Relaxed structures from a DFT study of interstitial O in a stack of amorphous SiO2 between TaN(001) electrodes with 4.0 more O per nm²

They can include metastable forms and reference structures, such as a clean host or a free molecule. Learned potentials proposed many of the starting structures, and made any amorphous part.

A periodic cell (N65O105Si47Ta65), relaxed in r2SCAN:
282
Lattice="11.2093 0 0 0 11.2093 0 0.1542 0.5646 28.8184" pbc="T T T"
N 0.124 0.76 0.036
Ta 10.779 2.892 0.04
N 6.146 4.197 0.048
N 3.365 5.941 0.021
Ta 10.017 7.422 0.008
N 8.63 2.418 0.06
N 1.79 3.279 0.068
N 0.955 7.592 0.052
Ta 9.18 0.284 0.221
Ta 2.331 1.103 0.204
N 10.389 5.105 0.17
Ta 5.212 8.582 1.785
N 5.511 6.343 1.909
N 4.079 3.907 2.033
N 8.285 4.814 1.981
Ta 2.696 10.296 2.046
N 1.287 5.326 2.06
Ta 7.658 6.907 2.074
N 3.098 8.118 2.055
N 7.472 9.008 2.142
Ta 9.672 9.512 2.132
Ta 6.911 11.024 2.096
Ta 11.127 0.622 2.216
Ta 4.262 1.677 2.166
N 6.496 2.023 2.16
N 10.93 2.868 2.162
Ta 1.984 3.26 2.228
Ta 6.223 4.214 2.249
Ta 3.323 5.982 2.186
N 9.98 7.263 2.185
N 4.802 10.742 2.239
Ta 8.671 2.604 2.297
Ta 10.387 5.054 2.323
Ta 1.005 7.518 2.298
N 0.648 9.736 2.261
N 8.947 0.429 2.361
N 2.064 1.129 2.374
N 5.168 8.54 3.832
Ta 5.761 6.436 4.031
N 8.05 6.724 4.147
Ta 3.932 3.713 4.238
Ta 8.167 4.628 4.229
Ta 10.687 2.987 4.25
Ta 1.277 5.581 4.306
Ta 7.317 8.901 4.319
N 9.513 9.252 4.321
N 6.937 11.159 4.34
N 0.089 0.912 4.383
N 4.446 1.467 4.351
Ta 6.475 2.254 4.384
N 3.558 5.916 4.383
Ta 10.149 7.131 4.404
N 2.65 10.247 4.377
N 1.677 3.408 4.462
N 1.111 7.846 4.452
Ta 0.398 9.92 4.508
Ta 9.165 0.219 4.596
Ta 2.286 1.271 4.601
N 8.624 2.425 4.595
N 6.01 4.394 4.618
Ta 4.83 10.46 4.577
N 10.305 5.024 4.668
Ta 3.273 8.071 4.683
O 6.438 7.579 5.575
Ta 4.162 1.697 6.543
N 6.397 1.995 6.524
Ta 9.191 9.384 6.533
Ta 6.888 10.889 6.542
Ta 11.059 0.617 6.561
N 3.9 3.898 6.575
N 8.123 4.78 6.565
Ta 3.475 6.112 6.624
N 9.824 7.302 6.624
Ta 0.784 7.538 6.609
Ta 2.617 10.365 6.622
N 8.913 0.479 6.709
N 1.949 1.171 6.746
Ta 1.869 3.299 6.656
N 1.355 5.443 6.691
N 0.377 9.724 6.737
N 4.752 10.761 6.706
Ta 8.543 2.671 6.84
N 10.808 2.904 6.754
N 2.882 8.23 6.79
Ta 5.145 8.5 6.813
Ta 5.962 4.273 6.91
Ta 10.343 5.104 6.877
Ta 7.717 6.824 6.942
N 5.516 6.38 7.312
N 7.21 8.934 7.372
N 4.339 1.748 8.721
Ta 6.512 2.225 8.68
N 9.496 9.314 8.723
N 6.766 11.224 8.711
Ta 9.062 0.364 8.762
N 11.206 0.734 8.797
N 1.781 3.381 8.828
Ta 8.343 4.572 8.845
Ta 10.008 7.043 8.773
N 0.851 7.591 8.809
N 2.438 10.24 8.837
Ta 2.263 1.216 8.901
Ta 4.029 3.888 8.928
N 3.376 5.993 8.865
N 4.986 8.647 8.866
Ta 0.321 9.88 8.926
Ta 4.56 10.768 8.874
Ta 10.773 2.913 9.018
N 7.77 6.756 8.986
Ta 2.976 8.126 8.958
N 8.656 2.412 9.102
Ta 1.233 5.438 9.143
N 6.235 4.277 9.186
N 10.375 4.984 9.242
Ta 5.609 6.234 9.337
Ta 7.498 9.341 9.297
O 8.485 10.842 10.599
O 2.403 1.196 10.809
O 3 8.353 10.846
O 0.068 9.533 10.832
O 4.578 10.914 10.802
O 4.14 3.716 10.879
O 10.998 2.471 10.964
O 6.778 8.792 10.979
O 1.461 5.504 11.072
O 4.996 6.664 11.125
O 9.358 7.747 11.55
Si 3.573 0.569 11.738
O 9.087 3.914 11.713
O 6.669 3.176 11.78
Si 3.991 7.671 11.929
Si 5.052 3.166 12.075
Si 10.415 8.963 12.066
Si 9.971 2.613 12.18
O 7.476 5.758 12.226
Si 8.437 11.105 12.2
O 8.871 1.417 12.393
O 4.477 1.702 12.47
Si 6.428 9.143 12.512
Si 7.724 4.178 12.562
Si 1.902 5.661 12.634
Si 8.351 7.034 12.709
O 4.875 8.759 12.78
O 9.562 10.116 12.812
O 6.973 10.667 12.79
O 2.811 10.818 12.796
O 2.97 6.863 12.879
O 2.628 4.398 13.327
O 0.07 8.295 13.251
O 5.15 4.151 13.351
O 7.366 8.126 13.366
O 0.626 5.82 13.606
O 10.445 2.854 13.731
O 9.361 6.538 13.852
O 8.098 3.892 14.131
Si 10.889 6.984 14.137
Si 3.901 4.46 14.315
Si 2.422 10.773 14.331
O 0.957 11.433 14.799
Si 9.336 3.108 14.911
O 2.025 9.361 15.127
O 4.403 5.746 15.169
O 3.619 11.449 15.204
O 3.666 3.238 15.339
O 8.664 1.766 15.559
O 10.956 7.225 15.721
O 6.092 2.192 15.785
Si 0.96 10.299 16.014
O 10.051 3.86 16.18
Si 4.757 2.814 16.449
Si 7.375 1.517 16.5
O 10.775 9.667 16.517
O 7.04 11.149 16.705
Si 4.808 5.703 16.752
O 8.587 7.934 16.806
Si 10.209 8.142 16.828
Si 3.488 11.435 16.834
O 6.058 6.716 17.029
O 5.234 4.184 17.189
O 1.937 10.981 17.172
O 4.015 1.687 17.349
O 4.527 10.362 17.444
O 3.377 5.962 17.474
Si 10.784 3.577 17.617
O 1.003 4.405 17.679
Si 7.243 7.62 17.715
O 10.936 1.937 17.789
Si 6.084 10.498 17.865
O 7.554 2.177 17.996
O 6.608 9.022 18.16
O 10.767 7.721 18.258
Si 2.264 5.217 18.387
O 9.871 4.07 18.883
Si 0.451 1.183 19.049
O 1.937 1.771 19.005
O 7.739 6.895 19.063
O 6.189 11.483 19.148
O 1.689 6.449 19.249
O 3.09 4.133 19.274
O 0.462 10.791 19.333
Si 7.161 1.547 19.445
Si 0.31 7.205 19.582
Si 2.736 2.734 19.998
O 8.514 0.985 20.141
O 10.596 6.126 20.295
O 10.99 1.727 20.414
O 3.993 1.81 20.383
Si 9.772 4.764 20.354
O 6.385 2.583 20.461
O 0.572 8.456 20.539
Si 7.86 6.722 20.662
O 8.257 5.16 20.818
Si 0.449 10.034 20.79
O 7.683 9.987 21.149
O 1.794 3.134 21.269
Si 5.183 2.01 21.442
O 8.939 7.714 21.446
Si 8.793 11.158 21.354
O 6.614 7.473 21.484
O 10.247 10.465 21.465
Si 0.26 2.71 21.578
O 10.413 3.915 21.561
O 1.711 10.358 21.781
Si 7.695 8.627 22.014
O 5.981 0.831 22.226
O 4.303 2.632 22.696
O 8.537 0.706 22.774
O 0.196 1.928 22.968
Si 2.286 10.239 23.305
Si 7.093 1.03 23.404
O 7.727 9.145 23.536
O 3.507 11.331 23.456
O 2.86 8.798 23.81
Si 3.722 1.685 23.923
O 7.11 2.524 24.042
O 0.997 10.484 24.243
Si 0.726 2.214 24.455
O 2.3 1.946 24.608
O 6.654 11.26 24.588
O 0.746 3.809 24.68
O 5.741 4.582 24.904
O 3.971 6.636 24.908
O 5.142 9.063 24.988
Si 8.411 9.088 25.007
O 4.762 2.053 25.104
O 8.513 7.486 25.089
Si 3.738 8.246 25.069
O 9.72 10.032 25.09
Si 6.067 3.018 25.192
O 10.464 5.735 25.163
O 11.037 1.235 25.404
Si 11.137 10.799 25.396
Si 5.965 10.276 25.648
Si 4.866 5.611 25.808
Si 0.289 4.739 25.892
Si 9.402 6.561 26.029
O 7.379 9.569 26.263
O 3.087 8.524 26.55
O 6.677 2.8 26.697
O 5.779 6.567 26.737
O 5.123 11.118 26.697
O 4.053 4.603 26.816
O 8.553 5.447 26.85
O 1.311 5.675 26.774
O 0.472 10.355 26.834
O 10.889 3.68 26.96
O 10.191 7.628 26.952
N 5.335 8.959 28.32
Ta 3.264 8.719 28.464
Ta 6.587 2.659 28.585
Ta 5.882 6.948 28.624
N 2.762 10.751 28.642
N 4.575 2.133 28.724
Ta 4.049 4.3 28.72
Ta 8.469 5.067 28.712
Ta 1.45 5.992 28.656
N 7.943 7.387 28.73
Ta 7.372 9.523 28.735
N 9.539 9.995 28.711
Ta 4.983 11.11 28.659
N 7.119 11.769 28.742
Ta 0.541 10.312 28.76

A periodic cell (N65O105Si47Ta65), relaxed in r2SCAN:
282
Lattice="11.2093 0 0 0 11.2093 0 0.1542 0.5646 28.8184" pbc="T T T"
N 0.063 0.731 0.043
N 8.652 2.376 0.043
N 1.77 3.265 0.013
N 6.048 4.192 0.019
N 3.41 5.965 0.033
N 7.768 6.824 0.014
N 0.949 7.597 0.04
N 10.371 5.076 0.085
Ta 9.108 0.203 0.19
Ta 2.27 1.112 0.2
N 8.219 4.704 1.603
Ta 5.233 8.588 1.798
N 5.609 6.385 1.946
N 4.01 3.913 2.031
N 6.453 2.015 2.106
N 10.854 2.865 2.12
N 1.268 5.298 2.05
N 3.1 8.164 2.104
Ta 9.555 9.483 2.091
Ta 2.669 10.271 2.059
Ta 6.925 10.998 2.063
Ta 11.076 0.608 2.218
Ta 4.216 1.662 2.156
Ta 1.924 3.205 2.188
Ta 6.196 4.23 2.231
Ta 10.248 5.051 2.19
Ta 3.322 6.024 2.245
Ta 7.83 6.712 2.21
N 9.983 7.299 2.154
N 7.43 8.877 2.179
N 4.784 10.731 2.213
N 8.928 0.463 2.337
Ta 8.604 2.655 2.302
Ta 1.011 7.505 2.271
N 0.565 9.712 2.262
N 2.013 1.074 2.376
N 5.287 8.538 3.866
Ta 5.787 6.334 4.017
Ta 10.623 3.025 4.21
Ta 3.881 3.684 4.233
Ta 1.007 5.403 4.21
N 4.381 1.417 4.316
Ta 6.406 2.215 4.319
Ta 9.87 6.995 4.278
N 9.477 9.194 4.338
N 6.903 11.147 4.281
N 11.217 0.924 4.376
Ta 8.177 4.628 4.427
N 3.055 5.639 4.385
Ta 3.199 7.908 4.385
N 2.633 10.079 4.355
N 1.627 3.282 4.471
N 0.896 7.655 4.466
Ta 7.278 8.916 4.547
Ta 0.352 9.887 4.484
Ta 9.121 0.178 4.562
Ta 2.196 1.169 4.608
N 8.572 2.388 4.556
Ta 4.793 10.45 4.565
N 5.977 4.327 4.679
N 7.753 6.768 4.667
N 10.222 4.974 4.971
O 4.595 6.942 5.505
Ta 11.113 0.631 6.549
Ta 4.12 1.568 6.517
N 6.318 1.884 6.466
N 3.895 3.777 6.549
Ta 6.936 10.942 6.538
Ta 0.917 7.473 6.637
Ta 9.303 9.388 6.579
Ta 2.522 10.375 6.577
N 9.001 0.406 6.706
Ta 1.779 3.354 6.739
N 8.143 4.58 6.692
N 1.245 5.395 6.708
N 9.956 7.219 6.66
N 2.918 8.244 6.707
Ta 5.172 8.44 6.716
N 0.363 9.684 6.744
N 4.744 10.635 6.675
N 1.933 1.246 6.816
Ta 8.427 2.517 6.81
N 10.736 2.837 6.828
Ta 3.338 5.934 6.773
N 7.278 8.704 6.783
Ta 5.97 4.17 6.944
Ta 10.335 4.988 7.047
Ta 7.827 6.612 7.046
N 5.684 6.302 7.379
N 4.265 1.645 8.672
Ta 6.518 2.155 8.68
N 6.776 11.109 8.683
N 11.146 0.676 8.788
N 0.842 7.582 8.795
N 5.098 8.591 8.775
N 9.456 9.294 8.768
N 2.494 10.177 8.8
Ta 4.58 10.694 8.829
Ta 8.958 0.189 8.856
Ta 3.85 3.807 8.885
Ta 9.809 7.134 8.906
Ta 2.974 7.92 8.873
Ta 0.441 9.836 8.934
Ta 2.156 1.108 8.979
N 8.702 2.409 8.96
N 1.742 3.304 8.964
Ta 8.35 4.56 8.961
N 3.423 5.889 8.97
Ta 7.279 9.006 8.954
Ta 10.839 2.947 9.083
N 6.166 4.196 9.169
Ta 1.211 5.412 9.23
N 7.739 6.749 9.294
N 10.342 5.073 9.407
Ta 5.793 6.166 9.383
O 8.688 11.309 10.705
O 4.132 3.615 10.846
O 3.101 8.333 10.751
O 6.993 9.054 10.829
O 0.155 9.505 10.82
O 4.609 10.877 10.76
O 2.408 1.094 10.853
O 10.992 2.41 11.037
O 5.117 6.687 11.122
O 1.453 5.551 11.152
O 9.476 7.661 11.447
O 9.076 3.823 11.732
Si 3.623 0.488 11.751
O 6.69 3.093 11.755
Si 4.08 7.702 11.865
Si 5.062 3.1 12.037
Si 10.473 8.917 12.02
O 7.523 5.696 12.188
Si 10.034 2.616 12.299
Si 8.534 11.187 12.296
Si 6.548 9.203 12.375
O 4.501 1.641 12.478
Si 7.714 4.114 12.573
Si 8.429 6.972 12.611
O 4.998 8.816 12.642
Si 1.973 5.733 12.681
O 9.579 10.039 12.741
O 9.013 1.419 12.784
O 2.886 10.728 12.822
O 7.054 10.706 12.795
O 3.062 6.932 12.858
O 7.452 8.114 13.173
O 0.113 8.29 13.234
O 5.213 4.116 13.295
O 2.717 4.451 13.308
O 0.758 5.881 13.732
O 10.524 3.038 13.811
O 9.428 6.513 13.781
O 8.088 3.9 14.153
Si 10.927 7.005 14.154
Si 3.994 4.48 14.283
Si 2.47 10.747 14.353
O 0.996 11.415 14.782
Si 9.361 3.195 14.96
O 4.519 5.767 15.119
O 2.068 9.362 15.195
O 3.65 11.47 15.212
O 3.736 3.277 15.321
O 8.73 1.846 15.641
O 10.912 7.285 15.729
O 6.142 2.235 15.812
Si 0.997 10.329 16.043
O 10.025 3.983 16.235
Si 4.804 2.868 16.457
Si 7.426 1.588 16.553
O 10.812 9.712 16.565
Si 4.845 5.757 16.72
O 8.568 8.035 16.803
Si 10.193 8.201 16.849
O 7.101 11.219 16.773
Si 3.519 11.496 16.842
O 6.061 6.802 17.019
O 5.268 4.247 17.192
O 1.965 11.054 17.181
O 4.037 1.753 17.347
O 3.39 6.014 17.391
O 4.564 10.439 17.471
Si 10.795 3.673 17.644
O 1.02 4.488 17.666
Si 7.24 7.696 17.721
O 10.948 2.031 17.805
Si 6.115 10.576 17.913
O 7.559 2.276 18.041
O 6.617 9.089 18.215
Si 2.284 5.309 18.345
O 10.697 7.731 18.287
O 9.921 4.161 18.936
O 1.959 1.877 19.003
O 7.742 6.924 19.041
Si 0.478 1.279 19.057
O 1.717 6.57 19.17
O 6.203 11.572 19.191
O 3.109 4.245 19.26
O 0.496 10.886 19.337
Si 7.173 1.641 19.488
Si 0.328 7.269 19.581
Si 2.753 2.85 19.993
O 8.54 1.09 20.163
O 11.025 1.808 20.431
O 4.009 1.928 20.39
Si 9.827 4.84 20.414
O 10.711 6.169 20.383
O 6.401 2.664 20.518
O 0.595 8.542 20.506
Si 7.879 6.793 20.641
O 8.308 5.248 20.844
Si 0.472 10.114 20.785
O 7.705 10.074 21.106
O 1.807 3.256 21.259
O 8.958 7.808 21.391
Si 8.816 11.238 21.352
Si 5.183 2.078 21.474
O 6.633 7.549 21.456
O 10.268 10.541 21.461
Si 0.296 2.782 21.601
O 10.416 3.958 21.626
O 1.729 10.41 21.792
Si 7.709 8.713 21.967
O 5.977 0.881 22.241
O 4.288 2.664 22.735
O 8.543 0.755 22.785
O 0.282 1.96 22.971
Si 2.293 10.273 23.318
Si 7.096 1.072 23.414
O 7.721 9.239 23.486
O 3.518 11.357 23.482
O 2.847 8.823 23.824
Si 3.736 1.705 23.965
O 7.118 2.564 24.054
O 1.001 10.521 24.251
Si 0.765 2.245 24.474
O 6.66 11.3 24.602
O 2.326 1.95 24.686
O 0.798 3.843 24.681
O 5.752 4.608 24.936
O 3.97 6.654 24.91
O 8.604 7.555 24.936
Si 8.421 9.151 24.948
O 5.145 9.079 24.957
O 4.786 2.073 25.133
O 10.522 5.78 25.123
Si 3.741 8.266 25.07
O 9.711 10.113 25.072
Si 6.086 3.043 25.222
O 11.048 1.28 25.411
Si 11.138 10.845 25.397
Si 5.966 10.284 25.631
Si 4.861 5.637 25.822
Si 0.318 4.777 25.881
Si 9.424 6.62 25.923
O 7.381 9.556 26.221
O 3.114 8.539 26.565
O 6.698 2.809 26.714
O 8.491 5.536 26.68
O 5.099 11.099 26.684
O 4.039 4.632 26.824
O 1.33 5.694 26.781
O 5.763 6.612 26.752
O 0.455 10.379 26.837
O 10.863 3.709 26.917
O 10.15 7.663 26.916
N 5.357 8.995 28.326
Ta 8.261 4.935 28.465
Ta 3.282 8.681 28.481
Ta 6.605 2.577 28.624
Ta 5.805 6.987 28.644
Ta 4.959 11.098 28.644
N 7.104 11.716 28.64
N 4.523 2.12 28.709
Ta 4.043 4.271 28.719
Ta 1.436 5.989 28.682
Ta 7.378 9.499 28.747
N 9.535 9.919 28.683
N 2.741 10.753 28.676
Ta 10.958 3.438 28.81
Ta 10.137 7.897 28.802
Ta 0.519 10.299 28.764

A periodic cell (N65O105Si47Ta65), relaxed in r2SCAN:
282
Lattice="11.2093 0 0 0 11.2093 0 0.1542 0.5646 28.8184" pbc="T T T"
N 8.627 2.365 0.012
N 1.73 3.171 0.016
N 5.982 4.114 0.009
Ta 9.969 7.12 0.036
N 5.17 8.407 0
Ta 7.284 9.007 0.026
Ta 9.081 0.194 0.148
N 10.293 5.013 0.099
N 3.392 5.916 0.057
N 7.721 6.791 0.06
Ta 2.114 0.9 0.158
N 8.188 4.638 1.552
Ta 6.789 10.955 1.942
N 6.401 1.959 2.032
N 5.508 6.273 2.008
Ta 2.515 10.179 2.043
N 4.029 3.815 2.088
N 1.097 5.25 2.059
N 7.455 8.784 2.124
Ta 9.536 9.475 2.147
N 8.853 0.412 2.206
Ta 11.068 0.542 2.201
Ta 4.153 1.6 2.178
N 10.796 2.815 2.172
Ta 1.868 3.243 2.209
Ta 6.189 4.184 2.214
Ta 3.236 5.881 2.189
N 9.893 7.215 2.196
Ta 0.951 7.442 2.22
N 3.067 8.049 2.166
N 4.634 10.595 2.189
N 1.975 1.089 2.294
Ta 8.538 2.595 2.257
Ta 10.147 4.972 2.293
Ta 7.742 6.599 2.259
Ta 5.26 8.457 2.267
N 0.467 9.609 2.302
N 6.959 11.132 4.145
Ta 6.544 2.085 4.214
Ta 5.638 6.276 4.158
N 0.092 0.821 4.324
N 4.471 1.432 4.306
Ta 10.623 2.888 4.293
Ta 3.786 3.572 4.269
Ta 1.324 5.52 4.253
Ta 9.814 6.982 4.279
Ta 7.127 8.939 4.308
N 2.57 10.172 4.309
Ta 9.156 0.147 4.376
Ta 8.157 4.563 4.37
N 3.514 5.782 4.384
N 0.641 7.629 4.42
N 9.367 9.169 4.402
Ta 4.845 10.475 4.436
Ta 2.262 1.219 4.49
N 8.617 2.329 4.491
N 1.584 3.323 4.457
N 5.932 4.158 4.466
Ta 2.858 7.927 4.511
N 5.005 8.303 4.539
Ta 0.317 9.812 4.526
N 10.378 4.961 4.579
N 7.698 6.756 4.591
O 5.466 6.168 6.281
N 6.318 1.833 6.404
Ta 6.708 10.889 6.38
N 8.892 0.302 6.504
Ta 11.12 0.5 6.483
Ta 4.129 1.635 6.458
N 8.116 4.606 6.532
N 7.365 8.793 6.498
Ta 2.385 10.085 6.541
N 2.006 1.034 6.614
N 10.745 2.734 6.598
N 3.904 3.838 6.559
N 1.209 5.371 6.551
Ta 3.242 5.94 6.606
N 9.937 7.107 6.628
Ta 0.976 7.507 6.593
N 3.167 8.087 6.62
N 4.547 10.612 6.601
Ta 8.462 2.421 6.703
Ta 1.741 3.237 6.721
Ta 6.068 3.967 6.681
Ta 9.414 9.342 6.677
Ta 10.287 4.88 6.829
Ta 7.797 6.7 6.805
N 0.316 9.546 6.791
Ta 5.322 8.296 6.854
N 6.412 7.152 8.265
Ta 6.604 2.107 8.564
N 6.742 11.053 8.574
N 11.169 0.592 8.732
N 4.338 1.718 8.65
N 3.196 5.881 8.731
N 2.405 10.216 8.722
Ta 9.023 11.329 8.702
Ta 2.145 1.247 8.811
Ta 3.769 3.717 8.787
N 6.162 4.25 8.805
Ta 8.476 4.43 8.753
Ta 9.748 7.056 8.839
N 0.788 7.469 8.777
Ta 2.961 8.041 8.777
N 4.856 8.87 8.777
Ta 7.195 9.028 8.84
Ta 4.508 10.812 8.829
N 8.741 2.296 8.861
Ta 10.888 2.8 8.937
N 9.371 9.136 8.924
N 1.721 3.461 8.974
N 10.574 4.981 9.031
Ta 0.222 9.736 8.983
Ta 1.267 5.499 9.487
Ta 6.32 6.002 9.801
N 8.223 6.139 9.902
O 8.676 11.247 10.571
O 2.377 1.228 10.742
O 4.234 3.817 10.725
O 3.006 8.191 10.707
O 6.952 8.85 10.747
O 4.511 10.939 10.73
O 10.929 2.421 10.932
O 0.142 9.505 10.904
O 5.085 6.633 11.152
O 1.431 5.584 11.335
Si 3.556 0.65 11.676
O 6.73 3.376 11.703
O 9.455 7.787 11.727
O 9.182 4.01 11.792
Si 4.046 7.692 11.827
Si 5.097 3.261 11.961
Si 8.475 11.271 12.146
Si 10.006 2.658 12.216
Si 10.442 9.052 12.164
O 4.533 1.786 12.315
Si 6.496 9.231 12.264
O 7.5 5.827 12.496
O 4.934 8.875 12.515
O 8.831 1.562 12.573
Si 7.815 4.239 12.636
O 6.973 10.767 12.553
Si 8.402 7.133 12.846
O 9.569 10.258 12.776
O 2.854 10.961 12.829
Si 1.95 5.837 12.881
O 3.072 6.996 12.929
O 5.139 4.208 13.262
O 7.354 8.277 13.26
O 11.276 8.501 13.437
O 2.636 4.534 13.507
O 10.55 2.904 13.755
O 0.684 6.047 13.832
O 9.365 6.733 14.073
O 8.168 3.883 14.193
Si 10.899 7.191 14.327
Si 4.008 4.517 14.351
Si 2.483 10.917 14.371
O 1.029 0.383 14.85
Si 9.44 3.127 14.947
O 3.694 0.362 15.244
O 4.576 5.793 15.171
O 2.076 9.512 15.181
O 3.822 3.294 15.37
O 8.79 1.801 15.653
O 6.224 2.267 15.863
O 11.006 7.409 15.91
Si 1.024 10.464 16.07
O 10.143 3.92 16.198
Si 4.892 2.905 16.511
Si 7.496 1.587 16.595
O 10.838 9.861 16.614
Si 4.912 5.794 16.769
O 7.144 11.225 16.82
Si 3.572 0.352 16.876
O 8.602 8.166 16.852
O 6.121 6.849 17.048
Si 10.222 8.362 16.956
O 5.346 4.287 17.243
O 2.015 11.138 17.221
O 4.119 1.8 17.407
O 3.454 6.04 17.436
O 4.599 10.482 17.493
Si 10.88 3.65 17.632
O 1.09 4.49 17.661
O 11.036 2.01 17.815
Si 7.285 7.757 17.758
Si 6.144 10.605 17.961
O 7.642 2.275 18.084
O 6.619 9.116 18.289
Si 2.313 5.354 18.361
O 10.668 7.948 18.427
O 9.986 4.157 18.907
O 2.026 1.922 19.044
O 7.819 6.961 19.049
Si 0.563 1.276 19.081
O 1.704 6.649 19.102
O 6.242 0.396 19.234
O 3.109 4.323 19.338
O 0.595 10.885 19.392
Si 7.234 1.657 19.536
Si 0.347 7.336 19.624
Si 2.793 2.905 20.045
O 8.594 1.101 20.22
O 11.078 1.817 20.433
O 4.069 2.004 20.417
Si 9.871 4.841 20.382
O 10.747 6.177 20.356
O 6.469 2.678 20.574
Si 7.933 6.795 20.648
O 0.665 8.542 20.622
O 8.35 5.243 20.81
Si 0.541 10.127 20.846
O 7.778 10.065 21.112
O 1.846 3.258 21.324
O 6.677 7.551 21.449
O 9.005 7.79 21.436
Si 8.867 11.239 21.4
Si 5.236 2.087 21.513
O 10.332 10.567 21.508
Si 0.322 2.788 21.615
O 10.451 3.972 21.606
O 1.806 10.433 21.836
Si 7.752 8.708 21.979
O 6.007 0.856 22.25
O 8.557 0.73 22.841
O 4.335 2.638 22.79
O 0.258 1.967 22.984
Si 7.099 1.047 23.45
Si 2.328 10.267 23.372
O 7.734 9.252 23.494
O 3.571 11.324 23.561
O 2.835 8.81 23.905
Si 3.758 1.685 24.009
O 7.095 2.546 24.077
O 1.006 10.536 24.253
Si 0.762 2.237 24.482
O 6.631 11.288 24.64
O 2.324 1.934 24.675
O 0.805 3.832 24.7
O 8.623 7.526 24.881
Si 8.449 9.121 24.948
O 5.744 4.605 24.988
O 3.942 6.627 24.955
O 5.163 9.016 24.968
O 10.508 5.759 25.132
Si 3.742 8.239 25.133
O 9.734 10.086 25.091
O 4.777 2.053 25.204
Si 6.078 3.032 25.259
O 11.05 1.273 25.426
Si 11.152 10.838 25.41
Si 5.992 10.214 25.644
Si 0.31 4.767 25.892
Si 4.822 5.61 25.871
Si 9.387 6.585 25.91
O 7.407 9.499 26.219
O 8.425 5.509 26.642
O 6.698 2.802 26.736
O 3.17 8.51 26.652
O 4.001 4.593 26.846
O 1.311 5.678 26.797
O 5.685 6.622 26.83
O 0.499 10.364 26.833
O 5.113 10.923 26.763
O 10.834 3.7 26.92
O 10.054 7.62 26.948
Ta 8.182 4.89 28.423
N 7.182 11.668 28.473
Ta 6.569 2.458 28.643
Ta 3.031 8.642 28.572
N 2.84 10.691 28.612
N 4.414 2.083 28.731
Ta 1.442 5.938 28.711
Ta 5.848 6.901 28.711
Ta 5.048 11.144 28.698
N 11.322 1.293 28.788
Ta 10.966 3.485 28.809
Ta 3.947 4.257 28.751
N 1.016 8.115 28.762
N 9.633 9.852 28.772
Ta 0.612 10.313 28.764
